Relaxed point defects in AsSbGa2 (I-42d)

Each is one defect in a periodic cell, named by the atoms that it adds and removes. Nearby atoms may have rearranged, and its site needn't be the most stable one. Unless it was free, the lattice is the bulk crystal's, which may come from another functional.

Ga in place of one Sb atom (As24Ga49Sb23, charge -2), relaxed in r2SCAN+rVV10:
96
Lattice="-8.8197 -8.8197 -5.8579 8.8197 -8.8197 -5.8579 5.8798 -5.8798 11.7159" pbc="T T T"
As 0.007 -17.637 -11.699
Ga 1.332 -16.168 -10.218
As -0.022 -14.712 -8.774
Ga 1.471 -13.402 -7.33
Ga -1.323 -16.13 -7.183
Ga 0.004 -17.637 -5.857
Sb -0.002 -11.774 -5.855
As -2.938 -8.825 -5.86
As 2.922 -14.715 -5.839
Sb 5.891 -11.752 -5.846
Ga 1.515 -16.316 -4.535
Ga 4.238 -19.113 -4.388
Ga -1.627 -13.253 -4.387
Ga 4.252 -13.235 -4.413
Ga -4.281 -10.269 -4.374
Ga 1.62 -10.301 -4.401
Ga 7.499 -10.289 -4.365
Ga 4.287 -7.373 -4.379
Ga -1.614 -7.348 -4.397
Sb 0.029 -14.73 -2.973
As 2.928 -17.619 -2.938
Sb 5.874 -14.695 -2.929
As -2.945 -11.761 -2.93
As 2.942 -11.765 -2.926
As 8.847 -11.748 -2.917
Sb -5.91 -8.853 -2.888
Sb -0.001 -8.829 -2.929
Sb 5.913 -8.792 -2.889
As -2.941 -5.883 -2.928
As 2.951 -5.881 -2.929
Ga 1.474 -18.973 -1.492
Ga 4.403 -16.33 -1.476
Ga -4.425 -13.069 -1.453
Ga 1.449 -13.101 -1.49
Ga 7.342 -13.056 -1.479
Ga -1.484 -10.438 -1.46
Ga 4.437 -10.446 -1.477
Ga -4.441 -7.195 -1.473
Ga 1.48 -7.212 -1.467
Ga -1.473 -4.556 -1.465
Ga 4.422 -4.565 -1.446
Ga 10.142 -10.328 -1.328
Sb 2.94 -20.574 0.005
As 5.889 -17.629 -0.001
Sb -2.935 -14.701 -0.012
Sb 2.939 -14.699 -0.004
Sb 8.821 -14.677 0.001
As 0.003 -11.759 -0.002
As 5.899 -11.741 0.017
As 11.739 -11.739 -0.02
Sb -2.956 -8.817 0.001
Sb 2.96 -8.821 0.001
As 0.001 -5.89 -0.009
As 5.899 -5.9 -0.018
Sb 2.938 -2.939 0.008
Ga 7.311 -10.142 1.321
Ga 4.568 -13.22 1.443
Ga 4.58 -19.114 1.466
Ga 1.324 -16.178 1.455
Ga 7.214 -16.159 1.46
Ga -1.328 -13.229 1.461
Ga 10.446 -13.201 1.472
Ga 1.329 -10.283 1.457
Ga -1.335 -7.351 1.461
Ga 4.581 -7.344 1.477
Ga 1.305 -4.406 1.467
Sb 2.943 -17.645 2.929
Sb 8.816 -17.637 2.939
As 0.002 -14.702 2.928
As 5.884 -14.691 2.927
As 11.767 -14.692 2.933
Sb -2.942 -11.756 2.93
Sb 2.946 -11.757 2.928
Sb 8.791 -11.728 2.89
As 0.003 -8.815 2.929
As 5.895 -8.845 2.919
Sb 2.941 -5.876 2.925
Ga -1.473 -16.019 4.401
Ga 4.421 -16.025 4.39
Ga 10.299 -16.021 4.397
Ga 1.472 -13.372 4.391
Ga 7.376 -13.358 4.373
Ga 13.237 -13.375 4.407
Ga -1.465 -10.143 4.396
Ga 4.415 -10.122 4.39
Ga 1.467 -7.481 4.396
Ga 7.351 -7.492 4.361
As 8.82 -8.822 5.842
As 8.82 -14.697 5.858
Sb 0.001 -11.764 5.868
Sb 5.883 -11.759 5.854
As 2.933 -8.814 5.863
Ga 1.612 -10.285 7.328
Ga 7.504 -10.289 7.318
Ga 4.267 -7.342 7.318
Sb 5.883 -8.82 8.787

Ga in place of one As atom (As23Ga49Sb24, charge -2), relaxed in r2SCAN+rVV10:
96
Lattice="-8.8197 -8.8197 -5.8579 8.8197 -8.8197 -5.8579 5.8798 -5.8798 11.7159" pbc="T T T"
Ga 1.235 -16.194 -10.296
As 0.014 -14.679 -8.765
Ga -1.473 -16.033 -7.355
Ga 1.451 -13.364 -7.304
As 2.918 -14.719 -5.862
As -2.962 -8.822 -5.858
Sb 5.879 -11.76 -5.823
Sb -0.007 -11.739 -5.837
Ga 4.282 -19.113 -4.406
Ga 1.604 -16.191 -4.402
Ga -1.628 -13.229 -4.394
Ga 4.241 -13.234 -4.427
Ga -4.303 -10.294 -4.394
Ga 1.619 -10.27 -4.389
Ga 7.579 -10.267 -4.436
Ga -1.629 -7.349 -4.405
Ga 4.29 -7.342 -4.397
Sb 5.873 -14.699 -2.954
As 2.937 -17.653 -2.934
Sb -0.004 -14.703 -2.931
As -2.949 -11.755 -2.93
As 2.941 -11.756 -2.931
As 8.796 -11.782 -2.902
Sb 5.885 -8.855 -2.945
Sb -5.892 -8.783 -2.942
Sb -0.003 -8.806 -2.923
As -2.937 -5.87 -2.933
As 2.948 -5.878 -2.935
Ga 4.426 -16.329 -1.487
Ga -4.415 -13.082 -1.46
Ga 1.47 -13.08 -1.469
Ga 7.343 -13.107 -1.462
Ga -1.474 -10.435 -1.468
Ga 4.405 -10.417 -1.465
Ga 10.298 -10.438 -1.496
Ga -4.406 -7.208 -1.475
Ga 1.47 -7.184 -1.462
Ga -1.474 -4.528 -1.471
Ga 1.458 -18.955 -1.449
Ga 4.411 -4.566 -1.444
As 5.874 -17.66 -0.004
Sb -2.944 -14.684 0.018
Sb 2.958 -14.707 -0.024
Sb 8.794 -14.729 -0.002
As -0.002 -11.761 -0.002
As 5.869 -11.766 -0.003
As 11.749 -11.757 -0.004
Sb -2.93 -8.804 -0.001
Sb 2.93 -8.814 0.01
Sb 8.813 -8.833 -0.016
As 0.002 -5.859 -0.002
As 5.895 -5.9 -0.006
Sb 2.935 -2.935 -0.041
Ga 1.34 -16.163 1.439
Ga 10.411 -13.244 1.435
Ga 4.546 -19.137 1.462
Ga 7.196 -16.202 1.472
Ga -1.323 -13.216 1.49
Ga 4.549 -13.233 1.465
Ga 1.315 -10.286 1.465
Ga 7.201 -10.294 1.454
Ga -1.304 -7.347 1.46
Ga 4.556 -7.344 1.467
Ga 1.325 -4.377 1.459
Sb 2.933 -17.651 2.924
Sb 8.825 -17.653 2.941
As 0.026 -14.719 2.895
As 5.873 -14.715 2.926
As 11.733 -14.675 2.903
Sb -2.977 -11.77 2.942
Sb 2.93 -11.766 2.931
Sb 8.817 -11.759 2.926
As -0.007 -8.828 2.941
As 5.882 -8.82 2.927
Sb 2.932 -5.873 2.925
Ga 4.39 -16.024 4.395
Ga 10.313 -16.029 4.386
Ga -1.494 -15.936 4.42
Ga 13.25 -13.463 4.429
Ga 1.438 -13.374 4.392
Ga 7.353 -13.392 4.383
Ga -1.467 -10.182 4.398
Ga 4.407 -10.145 4.387
Ga 1.475 -7.504 4.39
Ga 7.329 -7.478 4.401
Sb 5.881 -11.776 5.841
Sb 11.758 -11.762 5.817
As 8.834 -14.699 5.854
Sb 0.004 -11.762 5.901
As 2.967 -8.799 5.858
As 8.799 -8.809 5.854
Ga 1.633 -10.28 7.296
Ga 7.477 -10.296 7.317
Ga 4.273 -7.345 7.353
Sb 5.917 -8.814 8.799
Ga 5.88 -5.883 11.709
